Relaxed structures from a DFT study of the reaction O-WF5* + H2O → O-WF4(OH)* + HF (co-reactant's ligand exchange; following O-H* + WF6 → O-WF5* + HF; the grafted W is bonded to one O of the surface) on α-cristobalite SiO2(101) with 4.9 single silanols per nm²

They can include metastable forms and reference structures, such as a clean host or a free molecule. Learned potentials proposed many of the starting structures, and made any amorphous part.

A slab (F4H16O65Si32W), relaxed in r2SCAN+rVV10 with the first 40 atoms held:
118
Lattice="12.8567 0 0 -2.0524 12.6918 0 0 0 25" pbc="T T F"
H 7.08 2.814 6
H 3.353 5.987 6
H -0.375 9.16 6
H 8.755 12.333 6
H 1.73 0.184 6.474
H 10.859 3.357 6.474
H 7.132 6.53 6.474
H 3.405 9.703 6.474
O 5.86 1.102 7.332
O 2.133 4.275 7.332
O 11.262 7.448 7.332
O 7.535 10.621 7.332
Si 6.589 2.542 7.355
Si 2.862 5.715 7.355
Si -0.866 8.888 7.355
Si 8.264 12.061 7.355
Si 2.254 0.294 7.843
O 9.266 0.518 7.774
Si 11.383 3.467 7.843
O 5.539 3.691 7.774
Si 7.656 6.64 7.843
O 1.812 6.864 7.774
Si 3.929 9.813 7.843
O 10.942 10.037 7.774
O 0 2.816 7.898
O 9.129 5.989 7.898
O 5.402 9.162 7.898
O 1.675 12.335 7.898
Si 5.232 0.017 8.345
O 2.383 1.84 8.29
Si 1.505 3.19 8.345
O 11.512 5.013 8.29
Si 10.634 6.363 8.345
O 7.785 8.186 8.29
Si 6.907 9.536 8.345
O 4.058 11.358 8.29
O 7.806 2.577 8.414
O 4.078 5.75 8.414
O 0.351 8.923 8.414
O 9.48 12.096 8.414
Si 5.378 4.889 8.848
Si 10.772 11.236 8.849
Si 9.108 1.721 8.85
O 10.408 2.678 8.863
O 6.677 5.85 8.864
Si 1.655 8.066 8.863
O 2.954 9.024 8.861
O -0.775 12.185 8.866
O 5.249 0.657 9.827
O 1.526 3.825 9.828
O 10.673 7.015 9.817
O 6.904 10.168 9.829
O 5.192 4.274 10.328
O 10.489 10.66 10.328
O 8.94 1.154 10.354
O 1.524 7.52 10.384
O 9.179 5.371 11.205
Si 9.983 6.775 11.247
O 1.72 11.703 11.222
Si 4.564 0.421 11.268
O 0.092 2.162 11.264
Si 0.867 3.585 11.279
O 5.431 8.582 11.332
Si 6.256 9.976 11.288
O 3.566 1.641 11.612
O -0.15 4.798 11.607
O 8.966 7.989 11.561
O 5.27 11.21 11.616
Si 11.035 10.839 11.84
Si 9.428 1.401 11.88
Si 5.673 4.512 11.854
Si 1.934 7.745 11.942
O -0.354 10.187 11.922
O 7.149 3.922 12.119
O 5.774 6.095 12.149
O 10.88 0.765 12.156
O 9.556 2.971 12.227
O -1.673 12.398 12.23
O 3.406 7.164 12.293
O 2.015 9.31 12.336
Si 1.133 10.668 12.331
O 5.728 0.441 12.398
Si 12.441 1.102 12.39
O 2.026 3.615 12.407
Si 8.691 4.327 12.351
O 11.13 6.778 12.387
Si 4.977 7.465 12.414
O 7.438 9.984 12.389
Si -0.398 5.925 12.747
Si 8.739 9.09 12.727
Si 5.041 12.352 12.735
O 8.34 0.672 12.832
Si 3.353 2.76 12.769
O 4.629 3.757 12.826
O 0.864 6.932 12.841
O 10.029 10.055 12.843
O 1.15 11.449 13.741
O 8.91 5.022 13.81
O -0.166 1.745 13.861
O 5.419 7.979 13.917
H 6.39 7.964 14.045
O 8.335 8.318 14.11
H 0.733 1.675 14.211
O 3.024 2.079 14.202
H 9.802 4.948 14.176
O -0.759 5.217 14.167
O 4.855 11.627 14.181
H 8.777 7.481 14.301
H -0.311 4.396 14.396
H 3.588 1.371 14.534
H 1.576 11.033 14.505
H 5.154 8.952 15.187
F 2.767 10.37 15.523
F 5.308 0.107 15.775
O 5.172 9.659 15.893
W 4.379 11.291 15.952
F 5.823 12.264 16.555
F 3.875 11.189 17.729

A slab (F4H16O65Si32W), relaxed in r2SCAN+rVV10 with the first 40 atoms held:
118
Lattice="12.8567 0 0 -2.0524 12.6918 0 0 0 25" pbc="T T F"
H 7.08 2.814 6
H 3.353 5.987 6
H -0.375 9.16 6
H 8.755 12.333 6
H 1.73 0.184 6.474
H 10.859 3.357 6.474
H 7.132 6.53 6.474
H 3.405 9.703 6.474
O 5.86 1.102 7.332
O 2.133 4.275 7.332
O 11.262 7.448 7.332
O 7.535 10.621 7.332
Si 6.589 2.542 7.355
Si 2.862 5.715 7.355
Si -0.866 8.888 7.355
Si 8.264 12.061 7.355
Si 2.254 0.294 7.843
O 9.266 0.518 7.774
Si 11.383 3.467 7.843
O 5.539 3.691 7.774
Si 7.656 6.64 7.843
O 1.812 6.864 7.774
Si 3.929 9.813 7.843
O 10.942 10.037 7.774
O 0 2.816 7.898
O 9.129 5.989 7.898
O 5.402 9.162 7.898
O 1.675 12.335 7.898
Si 5.232 0.017 8.345
O 2.383 1.84 8.29
Si 1.505 3.19 8.345
O 11.512 5.013 8.29
Si 10.634 6.363 8.345
O 7.785 8.186 8.29
Si 6.907 9.536 8.345
O 4.058 11.358 8.29
O 7.806 2.577 8.414
O 4.078 5.75 8.414
O 0.351 8.923 8.414
O 9.48 12.096 8.414
Si 9.11 1.723 8.845
Si 1.647 8.065 8.85
O 10.409 2.68 8.862
Si 5.377 4.889 8.851
O 6.676 5.85 8.863
O 2.954 9.016 8.867
Si 10.78 11.237 8.852
O -0.774 12.191 8.865
O 5.256 0.625 9.842
O 1.55 3.842 9.818
O 10.64 7.035 9.816
O 6.9 10.157 9.835
O 8.959 1.15 10.346
O 5.204 4.269 10.332
O 1.413 7.493 10.34
O 10.583 10.657 10.348
O 0.18 2.122 11.228
O 9.224 5.355 11.214
Si 4.632 0.386 11.309
Si 0.916 3.563 11.27
Si 10.016 6.763 11.275
Si 6.296 9.949 11.314
O 1.825 11.648 11.329
O 5.505 8.546 11.389
O -0.137 4.733 11.624
O 3.609 1.584 11.656
O 8.992 7.941 11.703
O 5.301 11.174 11.668
Si 9.499 1.397 11.853
Si 5.723 4.485 11.852
Si 1.962 7.631 11.854
Si -1.721 10.839 11.862
O 3.435 6.987 11.957
O -0.257 10.186 12.02
O 10.953 0.748 12.092
O 7.199 3.867 12.074
O 9.629 2.963 12.213
O 5.853 6.058 12.174
Si 8.728 4.298 12.343
O 2.111 9.18 12.305
O -1.583 12.397 12.254
O 5.816 0.449 12.418
Si 12.505 1.09 12.365
O 2.086 3.605 12.385
O 11.205 6.761 12.367
Si 4.949 7.377 12.376
O 7.517 10.025 12.372
Si 1.271 10.56 12.399
O 8.434 0.666 12.821
Si 3.398 2.744 12.772
O 4.689 3.716 12.829
Si -0.355 5.876 12.752
O 0.943 6.838 12.831
Si 8.799 9.133 12.776
Si 5.13 12.357 12.753
O 10.105 10.072 12.851
O -0.144 1.766 13.83
O 8.905 4.98 13.811
O 5.11 7.789 13.922
O 1.423 11.22 13.871
H 0.748 1.708 14.2
O 3.031 2.091 14.215
H 9.796 4.948 14.185
O -0.737 5.195 14.179
O 5.023 11.706 14.24
O 8.433 8.535 14.262
H -0.317 4.36 14.409
H 8.5 7.581 14.389
H 4.471 8.366 14.362
H 3.578 1.38 14.561
H 1.876 10.727 14.563
H 7.093 9.274 15.061
F 3.741 9.653 15.307
O 6.416 9.834 15.524
W 5.036 10.928 15.923
F 3.515 11.962 16.301
F 6.077 12.262 16.648
F 4.821 10.184 17.606

A slab (F4H16O65Si32W), relaxed in r2SCAN+rVV10 with the first 40 atoms held:
118
Lattice="12.8567 0 0 -2.0524 12.6918 0 0 0 25" pbc="T T F"
H 7.08 2.814 6
H 3.353 5.987 6
H -0.375 9.16 6
H 8.755 12.333 6
H 1.73 0.184 6.474
H 10.859 3.357 6.474
H 7.132 6.53 6.474
H 3.405 9.703 6.474
O 5.86 1.102 7.332
O 2.133 4.275 7.332
O 11.262 7.448 7.332
O 7.535 10.621 7.332
Si 6.589 2.542 7.355
Si 2.862 5.715 7.355
Si -0.866 8.888 7.355
Si 8.264 12.061 7.355
Si 2.254 0.294 7.843
O 9.266 0.518 7.774
Si 11.383 3.467 7.843
O 5.539 3.691 7.774
Si 7.656 6.64 7.843
O 1.812 6.864 7.774
Si 3.929 9.813 7.843
O 10.942 10.037 7.774
O 0 2.816 7.898
O 9.129 5.989 7.898
O 5.402 9.162 7.898
O 1.675 12.335 7.898
Si 5.232 0.017 8.345
O 2.383 1.84 8.29
Si 1.505 3.19 8.345
O 11.512 5.013 8.29
Si 10.634 6.363 8.345
O 7.785 8.186 8.29
Si 6.907 9.536 8.345
O 4.058 11.358 8.29
O 7.806 2.577 8.414
O 4.078 5.75 8.414
O 0.351 8.923 8.414
O 9.48 12.096 8.414
Si 9.11 1.723 8.847
Si 1.642 8.062 8.847
O 10.408 2.68 8.862
Si 5.377 4.891 8.856
O 6.677 5.851 8.863
O 2.954 9.012 8.868
Si 10.782 11.238 8.851
O -0.773 12.193 8.864
O 5.262 0.628 9.842
O 1.553 3.847 9.815
O 10.65 7.032 9.816
O 6.904 10.135 9.845
O 8.957 1.148 10.347
O 5.213 4.298 10.35
O 1.363 7.477 10.321
O 10.596 10.661 10.349
O 0.181 2.121 11.212
O 9.229 5.363 11.225
Si 4.644 0.382 11.311
Si 0.916 3.561 11.263
Si 10.031 6.764 11.276
Si 6.316 9.941 11.332
O 1.849 11.64 11.33
O 5.542 8.536 11.461
O -0.143 4.724 11.622
O 3.612 1.571 11.661
O 9.018 7.955 11.693
O 5.321 11.171 11.669
O 3.428 6.94 11.821
Si 1.96 7.602 11.818
Si 9.501 1.395 11.854
Si 5.718 4.5 11.879
Si -1.694 10.85 11.857
O -0.234 10.196 12.02
O 10.958 0.749 12.086
O 7.2 3.894 12.097
O 9.624 2.961 12.211
O 5.821 6.063 12.261
O 2.126 9.151 12.252
O -1.567 12.408 12.25
O 5.83 0.445 12.419
Si 12.51 1.096 12.356
O 2.086 3.598 12.378
Si 8.736 4.304 12.354
O 11.218 6.762 12.372
Si 4.88 7.373 12.387
O 7.543 10.03 12.388
Si 1.305 10.534 12.386
O 8.444 0.658 12.828
Si 3.395 2.735 12.771
O 4.69 3.698 12.836
Si -0.345 5.868 12.752
O 0.961 6.818 12.824
Si 8.836 9.144 12.767
O 10.138 10.083 12.849
Si 5.14 12.349 12.756
O -0.139 1.782 13.816
O 8.942 4.977 13.822
O 4.657 7.826 13.909
O 1.492 11.155 13.874
H 0.753 1.726 14.186
O 3.012 2.086 14.213
H 9.837 4.92 14.184
O -0.731 5.185 14.178
O 5.025 11.678 14.236
O 8.488 8.534 14.256
H -0.318 4.344 14.399
H 8.721 7.618 14.44
H 5.287 8.348 14.423
H 1.948 10.625 14.536
H 3.567 1.387 14.57
H 7.175 9.217 15.058
O 6.287 9.552 15.349
F 3.662 10.06 15.77
W 5.279 10.986 15.939
F 6.838 11.951 16.193
F 4.378 12.467 16.618
F 5.353 10.379 17.69
